Relaxed surfaces of Pd4Sb (P-1)

Miller indices refer to the conventional cell with roughly a = 4.8 Å, b = 4.9 Å, c = 7.5 Å, alpha = 81.4°, beta = 73.9°, gamma = 73.0°. A slab's termination, or an adsorbate's site, needn't be the most stable one. Unless it was free, the lattice is the bulk crystal's, which may come from another functional.

A (11-2) slab (40 Pd and 10 Sb atoms), relaxed in r2SCAN:
50
Lattice="5.7353 0 0 -0.5645 12.2052 0 0 0 23.8096" pbc="T T F"
Pd 4.664 2.551 7.245
Pd 5.086 7.102 7.226
Sb 0.995 9.934 7.234
Sb 0.537 4.774 7.341
Pd 3.244 4.959 7.329
Pd 2.642 12.17 7.313
Pd 0.341 0.108 7.383
Pd 1.86 2.436 7.372
Pd 2.222 7.582 7.407
Pd 4.14 9.702 7.553
Sb 4.492 0.998 9.385
Pd 1.822 5.803 9.55
Pd 0.397 8.262 9.518
Pd 2.266 10.369 9.5
Pd 0.388 3.216 9.583
Pd 4.746 5.676 9.605
Pd 1.923 0.785 9.727
Pd 3.24 3.336 9.659
Sb 3.488 8.017 9.694
Pd 5.164 10.908 9.826
Pd 0.01 1.314 11.702
Sb 1.657 4.171 11.723
Pd 3.322 6.395 11.922
Pd 0.424 6.53 11.918
Pd 1.945 8.858 11.892
Pd 4.781 8.993 11.888
Pd 3.302 11.44 11.858
Pd 4.802 3.949 11.952
Pd 2.923 1.87 12.107
Sb 0.711 11.217 12.086
Pd 2.94 4.481 13.983
Pd 1.009 2.398 14.083
Sb 4.616 7.372 14.116
Pd 3.358 9.713 14.205
Pd 4.863 12.053 14.151
Pd 1.98 12.173 14.226
Pd 0.102 5.02 14.309
Pd 1.971 7.127 14.291
Pd 0.546 9.585 14.26
Sb 4.177 2.186 14.425
Pd 3.964 5.687 16.257
Pd 1.073 0.747 16.437
Pd 2.592 3.076 16.427
Pd 0.146 7.807 16.402
Pd 5.462 3.219 16.497
Pd 4.86 10.429 16.48
Sb 1.832 10.614 16.469
Pd 4.004 0.632 16.565
Sb 1.373 5.455 16.576
Pd 3.017 8.287 16.584

A (010) slab (24 Pd and 6 Sb atoms), relaxed in r2SCAN:
30
Lattice="4.8268 0 0 -2.0542 7.1822 0 0 0 26.2883" pbc="T T F"
Sb 4.028 1.409 7.286
Pd -0.664 7.094 7.303
Pd 1.719 2.794 7.358
Pd -0.679 4.233 7.401
Pd 1.748 5.715 7.546
Pd 2.594 1.075 9.477
Pd 0.157 2.497 9.614
Sb 0.241 5.264 9.638
Pd 2.582 3.991 9.75
Pd -1.899 6.826 9.863
Pd 0.758 6.717 11.805
Sb 0.719 1.15 11.943
Pd 3.192 2.396 11.926
Pd 0.766 3.882 12.002
Pd 3.169 5.35 12.239
Pd 4.094 0.64 14.049
Pd 1.67 2.107 14.286
Sb 1.718 4.84 14.345
Pd -0.756 3.594 14.362
Pd -0.376 6.455 14.484
Pd 2.281 6.346 16.426
Pd -0.146 1.999 16.538
Sb 2.195 0.726 16.65
Pd 2.279 3.492 16.675
Pd -0.158 4.915 16.811
Pd 0.688 0.275 18.742
Pd 3.115 1.757 18.887
Pd 0.717 3.195 18.931
Sb 3.235 4.581 19.003
Pd 1.046 6.078 18.986

A (113) slab (40 Pd and 10 Sb atoms), relaxed in r2SCAN:
50
Lattice="5.7353 0 0 1.977 12.1042 0 0 0 24.0263" pbc="T T F"
Pd 5.139 1.229 7.25
Pd 2.507 5.88 7.309
Sb 5.569 10.642 7.306
Pd 1.138 3.442 7.383
Pd 5.362 5.827 7.441
Pd 3.966 8.35 7.368
Pd 2.264 0.842 7.543
Sb 3.855 3.521 7.463
Pd 6.79 8.236 7.489
Pd 2.431 10.782 7.611
Sb 2.687 7.415 9.478
Pd 4.115 0.182 9.616
Pd 5.446 2.668 9.625
Pd 4.294 10.123 9.572
Pd 2.55 2.647 9.692
Pd 1.156 5.159 9.66
Sb 1.019 0.323 9.828
Pd 3.991 5.059 9.75
Pd 5.277 7.544 9.803
Pd 7.137 9.671 9.948
Sb 5.602 4.267 11.803
Pd 1.452 7.017 11.809
Pd 4.613 11.638 11.942
Pd 4.032 1.973 11.96
Pd 3.275 9.139 11.975
Pd 1.145 1.914 12.085
Pd 2.483 4.412 12.052
Pd 7.461 11.579 12.067
Pd 4.306 6.535 12.217
Sb 5.891 9.285 12.224
Pd 4.356 3.881 14.079
Sb 2.762 1.125 14.198
Pd 6.216 6.008 14.223
Pd 1.767 8.493 14.276
Pd 3.208 10.904 14.334
Pd 5.401 1.266 14.41
Pd 4.601 8.393 14.366
Pd 6.047 10.884 14.402
Pd 1.464 3.429 14.454
Sb 3.071 6.137 14.548
Pd 3.327 2.769 16.416
Pd 1.517 0.606 16.483
Pd 4.703 5.316 16.537
Pd 6.131 7.724 16.585
Sb 1.903 10.031 16.564
Pd 4.619 10.11 16.643
Sb 5.924 2.909 16.72
Pd 1.792 5.202 16.658
Pd 3.251 7.671 16.717
Pd 4.377 0.219 16.776

A (201) slab (40 Pd and 10 Sb atoms), relaxed in r2SCAN:
50
Lattice="4.9037 0 0 0.945 14.3512 0 0 0 23.9928" pbc="T T F"
Pd 2.404 1.213 7.36
Pd 2.484 6.865 7.389
Sb 5.292 8.461 7.416
Pd 2.9 9.72 7.373
Sb 2.985 12.459 7.433
Pd 4.896 2.677 7.474
Pd 2.457 4.047 7.494
Pd 5.407 11.272 7.506
Pd 5.761 14.138 7.561
Pd 4.932 5.591 7.653
Pd 3.733 8.121 9.51
Pd 3.749 13.883 9.542
Sb 0.759 1.211 9.61
Pd 3.239 2.43 9.678
Sb 3.353 5.171 9.698
Pd 1.272 9.643 9.682
Pd 3.699 11.031 9.71
Pd 0.86 3.963 9.833
Pd 1.257 6.788 9.94
Pd 1.273 12.604 9.908
Pd 4.106 0.76 11.717
Pd 3.999 6.564 11.85
Pd 4.471 9.387 11.914
Pd 1.608 2.275 11.969
Pd 4.021 3.716 12.024
Sb 1.97 8.237 12.022
Sb 4.604 12.105 11.971
Pd 2.103 10.954 12.078
Pd 2.575 13.778 12.143
Pd 1.524 5.23 12.275
Pd 5.302 7.738 14.085
Pd 5.317 13.554 14.053
Pd 4.769 2.028 14.16
Sb 2.276 0.819 14.295
Pd 2.39 3.561 14.314
Pd 2.875 9.311 14.283
Pd 5.302 10.699 14.311
Sb 4.871 4.779 14.383
Pd 2.825 6.458 14.45
Pd 2.841 12.221 14.483
Pd 0.697 0.4 16.34
Pd 0.813 6.203 16.432
Pd 3.172 1.944 16.499
Pd 0.733 3.313 16.519
Pd 1.168 9.07 16.487
Pd 3.225 4.777 16.633
Sb 3.589 7.883 16.559
Pd 3.675 10.622 16.62
Sb 1.282 11.881 16.577
Pd 4.09 13.477 16.604

A (010) slab (16 Pd and 4 Sb atoms), relaxed in r2SCAN:
20
Lattice="4.8268 0 0 -2.0542 7.1822 0 0 0 21.6356" pbc="T T F"
Sb 4.006 1.426 7.275
Pd 1.692 2.81 7.347
Pd -0.685 7.118 7.288
Pd -0.703 4.255 7.408
Pd 1.721 5.74 7.553
Pd 2.582 1.083 9.466
Pd 0.146 2.502 9.615
Sb 0.223 5.262 9.649
Pd 2.554 3.99 9.736
Pd -1.899 6.846 9.848
Pd 0.784 6.724 11.787
Pd 3.212 2.397 11.9
Sb 0.716 1.125 11.986
Pd 0.793 3.885 12.02
Pd 3.184 5.304 12.17
Pd 4.045 0.648 14.083
Pd 1.642 2.132 14.228
Pd -0.753 3.577 14.288
Pd -0.43 6.451 14.348
Sb 1.761 4.961 14.361

A (010) slab with H added as an adsorbate (1 H, 32 Pd and 8 Sb atoms), relaxed in r2SCAN with the first 20 atoms held:
41
Lattice="2.7725 7.1822 0 -9.6535 0 0 0 0 21.6356" pbc="T T F"
Sb -5.648 1.426 6.025
Sb -0.821 1.426 6.025
Pd -5.512 7.118 6.038
Pd -0.685 7.118 6.038
Pd -7.961 2.81 6.097
Pd -3.134 2.81 6.097
Pd -5.53 4.255 6.158
Pd -0.703 4.255 6.158
Pd -3.106 5.74 6.303
Pd 1.721 5.74 6.303
Pd -7.071 1.083 8.216
Pd -2.245 1.083 8.216
Pd -4.68 2.502 8.365
Pd 0.146 2.502 8.365
Sb -4.603 5.262 8.399
Sb 0.223 5.262 8.399
Pd -7.099 3.99 8.486
Pd -2.273 3.99 8.486
Pd -6.726 6.846 8.598
Pd -1.899 6.846 8.598
Pd 0.797 6.734 10.542
Pd -6.433 2.41 10.65
Pd -4.036 6.741 10.557
Sb -8.936 1.141 10.736
Sb -4.102 1.131 10.733
Pd -1.625 2.409 10.662
Pd -4.036 3.905 10.764
Pd 0.789 3.897 10.766
Pd -6.458 5.3 10.925
Pd -1.642 5.319 10.913
Pd -0.788 0.692 12.839
Pd -5.631 0.674 12.865
Pd -8.034 2.173 12.976
Pd -3.183 2.167 13.004
Pd -0.765 3.61 13.039
Pd -5.588 3.617 13.086
Sb -3.074 5.001 13.106
Sb 1.745 5.004 13.106
Pd -5.278 6.485 13.094
Pd -0.432 6.48 13.093
H -4.839 2.052 13.739

A (010) slab with H added as an adsorbate (1 H, 32 Pd and 8 Sb atoms), relaxed in r2SCAN with the first 20 atoms held:
41
Lattice="2.7725 7.1822 0 -9.6535 0 0 0 0 21.6356" pbc="T T F"
Sb -5.648 1.426 6.025
Sb -0.821 1.426 6.025
Pd -5.512 7.118 6.038
Pd -0.685 7.118 6.038
Pd -7.961 2.81 6.097
Pd -3.134 2.81 6.097
Pd -5.53 4.255 6.158
Pd -0.703 4.255 6.158
Pd -3.106 5.74 6.303
Pd 1.721 5.74 6.303
Pd -7.071 1.083 8.216
Pd -2.245 1.083 8.216
Pd -4.68 2.502 8.365
Pd 0.146 2.502 8.365
Sb -4.603 5.262 8.399
Sb 0.223 5.262 8.399
Pd -7.099 3.99 8.486
Pd -2.273 3.99 8.486
Pd -6.726 6.846 8.598
Pd -1.899 6.846 8.598
Pd 0.778 6.73 10.547
Pd -4.022 6.743 10.56
Sb -8.931 1.13 10.736
Sb -4.118 1.137 10.732
Pd -6.434 2.41 10.653
Pd -1.613 2.401 10.65
Pd -4.021 3.896 10.779
Pd 0.798 3.892 10.767
Pd -6.458 5.315 10.926
Pd -1.631 5.307 10.919
Pd -0.764 0.633 12.828
Pd -5.586 0.677 12.896
Pd -8.007 2.135 12.976
Pd -3.165 2.131 13.005
Pd -0.746 3.569 13.031
Pd -5.583 3.605 13.054
Sb -3.053 4.966 13.119
Sb 1.758 4.961 13.111
Pd -5.231 6.465 13.101
Pd -0.442 6.438 13.175
H -4.034 0.82 13.857

A (010) slab with S added as an adsorbate (32 Pd, 1 S and 8 Sb atoms), relaxed in r2SCAN with the first 20 atoms held:
41
Lattice="2.7725 7.1822 0 -9.6535 0 0 0 0 21.6356" pbc="T T F"
Sb -5.648 1.426 6.025
Sb -0.821 1.426 6.025
Pd -5.512 7.118 6.038
Pd -0.685 7.118 6.038
Pd -7.961 2.81 6.097
Pd -3.134 2.81 6.097
Pd -5.53 4.255 6.158
Pd -0.703 4.255 6.158
Pd -3.106 5.74 6.303
Pd 1.721 5.74 6.303
Pd -7.071 1.083 8.216
Pd -2.245 1.083 8.216
Pd -4.68 2.502 8.365
Pd 0.146 2.502 8.365
Sb -4.603 5.262 8.399
Sb 0.223 5.262 8.399
Pd -7.099 3.99 8.486
Pd -2.273 3.99 8.486
Pd -6.726 6.846 8.598
Pd -1.899 6.846 8.598
Pd 0.793 6.734 10.544
Pd -4.067 6.732 10.551
Sb -4.094 1.143 10.7
Sb -8.948 1.152 10.742
Pd -6.433 2.398 10.654
Pd -1.648 2.426 10.688
Pd -4.057 3.907 10.792
Pd 0.774 3.892 10.761
Pd -6.472 5.29 10.919
Pd -1.653 5.331 10.908
Pd -5.688 0.613 12.807
Pd -0.799 0.716 12.84
Pd -8.048 2.197 12.995
Pd -3.186 2.174 13.024
Pd -0.767 3.649 13.051
Pd -5.653 3.674 13.127
Sb -3.076 5.018 13.103
Sb 1.697 5.046 13.079
Pd -5.32 6.492 13.086
Pd -0.453 6.524 13.125
S -4.948 1.943 14.508

A (010) slab with S added as an adsorbate (32 Pd, 1 S and 8 Sb atoms), relaxed in r2SCAN with the first 20 atoms held:
41
Lattice="2.7725 7.1822 0 -9.6535 0 0 0 0 21.6356" pbc="T T F"
Sb -5.648 1.426 6.025
Sb -0.821 1.426 6.025
Pd -5.512 7.118 6.038
Pd -0.685 7.118 6.038
Pd -7.961 2.81 6.097
Pd -3.134 2.81 6.097
Pd -5.53 4.255 6.158
Pd -0.703 4.255 6.158
Pd -3.106 5.74 6.303
Pd 1.721 5.74 6.303
Pd -7.071 1.083 8.216
Pd -2.245 1.083 8.216
Pd -4.68 2.502 8.365
Pd 0.146 2.502 8.365
Sb -4.603 5.262 8.399
Sb 0.223 5.262 8.399
Pd -7.099 3.99 8.486
Pd -2.273 3.99 8.486
Pd -6.726 6.846 8.598
Pd -1.899 6.846 8.598
Pd -3.99 6.703 10.531
Pd 0.786 6.715 10.523
Pd -6.42 2.395 10.642
Sb -8.874 1.131 10.679
Sb -4.055 1.18 10.688
Pd -1.547 2.368 10.673
Pd -4.003 3.891 10.839
Pd 0.838 3.886 10.79
Pd -1.576 5.279 10.908
Pd -6.466 5.354 10.994
Pd -0.532 0.217 12.818
Pd -5.477 0.608 12.781
Pd -7.923 1.924 12.981
Pd -3.113 2.142 13.042
Pd -5.558 3.455 13.055
Sb -2.806 4.944 13.149
Pd -4.982 6.246 13.144
Pd -0.331 6.354 13.134
Pd -0.632 3.427 13.215
Sb 1.785 4.699 13.179
S -1.364 1.564 14.44

A (010) slab with S added as an adsorbate (32 Pd, 1 S and 8 Sb atoms), relaxed in r2SCAN with the first 20 atoms held:
41
Lattice="2.7725 7.1822 0 -9.6535 0 0 0 0 21.6356" pbc="T T F"
Sb -5.648 1.426 6.025
Sb -0.821 1.426 6.025
Pd -5.512 7.118 6.038
Pd -0.685 7.118 6.038
Pd -7.961 2.81 6.097
Pd -3.134 2.81 6.097
Pd -5.53 4.255 6.158
Pd -0.703 4.255 6.158
Pd -3.106 5.74 6.303
Pd 1.721 5.74 6.303
Pd -7.071 1.083 8.216
Pd -2.245 1.083 8.216
Pd -4.68 2.502 8.365
Pd 0.146 2.502 8.365
Sb -4.603 5.262 8.399
Sb 0.223 5.262 8.399
Pd -7.099 3.99 8.486
Pd -2.273 3.99 8.486
Pd -6.726 6.846 8.598
Pd -1.899 6.846 8.598
Pd -1.638 2.412 10.643
Pd -4.067 6.737 10.553
Pd 0.797 6.758 10.571
Sb -8.967 1.14 10.709
Sb -4.133 1.128 10.741
Pd -6.463 2.42 10.664
Pd -4.054 3.903 10.758
Pd 0.779 3.906 10.771
Pd -6.469 5.323 10.931
Pd -1.646 5.314 10.913
Pd -5.623 0.664 12.835
Pd -0.852 0.742 12.889
Pd -7.979 2.198 12.979
Pd -3.242 2.178 12.97
Pd -5.584 3.641 13.044
Pd -0.82 3.632 13.063
Sb -3.116 5.023 13.089
Sb 1.722 4.981 13.101
Pd -0.46 6.473 13.093
Pd -5.338 6.494 13.253
S -9.014 1.012 14.626

A (010) slab (32 Pd and 8 Sb atoms), relaxed in HSE06+D4 with the first 20 atoms held:
40
Lattice="2.7725 7.1822 0 -9.6535 0 0 0 0 21.6356" pbc="T T F"
Sb -5.648 1.426 6.025
Sb -0.821 1.426 6.025
Pd -5.512 7.118 6.038
Pd -0.685 7.118 6.038
Pd -7.961 2.81 6.097
Pd -3.134 2.81 6.097
Pd -5.53 4.255 6.158
Pd -0.703 4.255 6.158
Pd -3.106 5.74 6.303
Pd 1.721 5.74 6.303
Pd -7.071 1.083 8.216
Pd -2.245 1.083 8.216
Pd -4.68 2.502 8.365
Pd 0.146 2.502 8.365
Sb -4.603 5.262 8.399
Sb 0.223 5.262 8.399
Pd -7.099 3.99 8.486
Pd -2.273 3.99 8.486
Pd -6.726 6.846 8.598
Pd -1.899 6.846 8.598
Pd -4.062 6.712 10.496
Pd 0.765 6.712 10.496
Pd -6.453 2.378 10.624
Pd -1.626 2.378 10.624
Sb -8.941 1.129 10.686
Sb -4.114 1.129 10.686
Pd -4.066 3.866 10.702
Pd 0.761 3.866 10.702
Pd -6.478 5.305 10.85
Pd -1.651 5.305 10.85
Pd -5.631 0.638 12.744
Pd -0.804 0.638 12.744
Pd -8.058 2.184 12.901
Pd -3.231 2.184 12.901
Sb -3.149 4.986 12.92
Sb 1.677 4.986 12.92
Pd -5.642 3.645 12.985
Pd -0.816 3.645 12.985
Pd -5.293 6.491 13.027
Pd -0.467 6.491 13.027

A (010) slab with H added as an adsorbate (1 H, 32 Pd and 8 Sb atoms), relaxed in HSE06+D4 with the first 20 atoms held:
41
Lattice="2.7725 7.1822 0 -9.6535 0 0 0 0 21.6356" pbc="T T F"
Sb -5.648 1.426 6.025
Sb -0.821 1.426 6.025
Pd -5.512 7.118 6.038
Pd -0.685 7.118 6.038
Pd -7.961 2.81 6.097
Pd -3.134 2.81 6.097
Pd -5.53 4.255 6.158
Pd -0.703 4.255 6.158
Pd -3.106 5.74 6.303
Pd 1.721 5.74 6.303
Pd -7.071 1.083 8.216
Pd -2.245 1.083 8.216
Pd -4.68 2.502 8.365
Pd 0.146 2.502 8.365
Sb -4.603 5.262 8.399
Sb 0.223 5.262 8.399
Pd -7.099 3.99 8.486
Pd -2.273 3.99 8.486
Pd -6.726 6.846 8.598
Pd -1.899 6.846 8.598
Pd -4.056 6.716 10.517
Pd 0.777 6.713 10.504
Pd -6.445 2.386 10.617
Pd -1.631 2.384 10.631
Sb -8.94 1.133 10.688
Sb -4.102 1.126 10.677
Pd -4.054 3.874 10.697
Pd 0.762 3.868 10.699
Pd -1.646 5.316 10.847
Pd -6.458 5.294 10.855
Pd -5.652 0.678 12.768
Pd -0.812 0.674 12.755
Pd -8.077 2.211 12.901
Pd -3.238 2.192 12.916
Sb -3.151 5.015 12.92
Sb 1.661 5.026 12.903
Pd -5.646 3.658 13.014
Pd -0.831 3.662 12.984
Pd -5.309 6.511 13.031
Pd -0.479 6.511 13.039
H -4.887 2.09 13.588

A (010) slab with H added as an adsorbate (1 H, 32 Pd and 8 Sb atoms), relaxed in HSE06+D4 with the first 20 atoms held:
41
Lattice="2.7725 7.1822 0 -9.6535 0 0 0 0 21.6356" pbc="T T F"
Sb -5.648 1.426 6.025
Sb -0.821 1.426 6.025
Pd -5.512 7.118 6.038
Pd -0.685 7.118 6.038
Pd -7.961 2.81 6.097
Pd -3.134 2.81 6.097
Pd -5.53 4.255 6.158
Pd -0.703 4.255 6.158
Pd -3.106 5.74 6.303
Pd 1.721 5.74 6.303
Pd -7.071 1.083 8.216
Pd -2.245 1.083 8.216
Pd -4.68 2.502 8.365
Pd 0.146 2.502 8.365
Sb -4.603 5.262 8.399
Sb 0.223 5.262 8.399
Pd -7.099 3.99 8.486
Pd -2.273 3.99 8.486
Pd -6.726 6.846 8.598
Pd -1.899 6.846 8.598
Pd -4.039 6.702 10.501
Pd 0.756 6.71 10.497
Pd -6.431 2.387 10.621
Pd -1.577 2.353 10.626
Sb -8.894 1.135 10.656
Sb -4.097 1.147 10.658
Pd -4.046 3.863 10.712
Pd 0.801 3.873 10.713
Pd -1.623 5.289 10.851
Pd -6.473 5.36 10.901
Pd -0.702 0.485 12.75
Pd -5.545 0.595 12.729
Pd -7.984 2.086 12.893
Pd -3.154 2.098 12.93
Sb -3.053 4.907 12.939
Pd -5.566 3.566 12.986
Pd -0.744 3.555 13.034
Sb 1.747 4.863 12.983
Pd -0.406 6.374 13.038
Pd -5.162 6.403 13.081
H -1.424 1.972 13.439

A (010) slab with S added as an adsorbate (32 Pd, 1 S and 8 Sb atoms), relaxed in HSE06+D4 with the first 20 atoms held:
41
Lattice="2.7725 7.1822 0 -9.6535 0 0 0 0 21.6356" pbc="T T F"
Sb -5.648 1.426 6.025
Sb -0.821 1.426 6.025
Pd -5.512 7.118 6.038
Pd -0.685 7.118 6.038
Pd -7.961 2.81 6.097
Pd -3.134 2.81 6.097
Pd -5.53 4.255 6.158
Pd -0.703 4.255 6.158
Pd -3.106 5.74 6.303
Pd 1.721 5.74 6.303
Pd -7.071 1.083 8.216
Pd -2.245 1.083 8.216
Pd -4.68 2.502 8.365
Pd 0.146 2.502 8.365
Sb -4.603 5.262 8.399
Sb 0.223 5.262 8.399
Pd -7.099 3.99 8.486
Pd -2.273 3.99 8.486
Pd -6.726 6.846 8.598
Pd -1.899 6.846 8.598
Pd -4.085 6.713 10.515
Pd 0.785 6.725 10.512
Sb -4.091 1.141 10.64
Pd -6.436 2.37 10.619
Sb -8.945 1.158 10.696
Pd -1.649 2.408 10.653
Pd -4.065 3.886 10.718
Pd 0.754 3.874 10.702
Pd -6.464 5.283 10.85
Pd -1.656 5.347 10.863
Pd -5.689 0.596 12.718
Pd -0.803 0.712 12.772
Pd -8.07 2.226 12.937
Pd -3.239 2.187 12.928
Sb -3.148 5.007 12.945
Sb 1.642 5.06 12.894
Pd -5.7 3.694 13.043
Pd -0.821 3.688 13.004
Pd -5.341 6.507 13.024
Pd -0.465 6.554 13.087
S -5 1.96 14.375
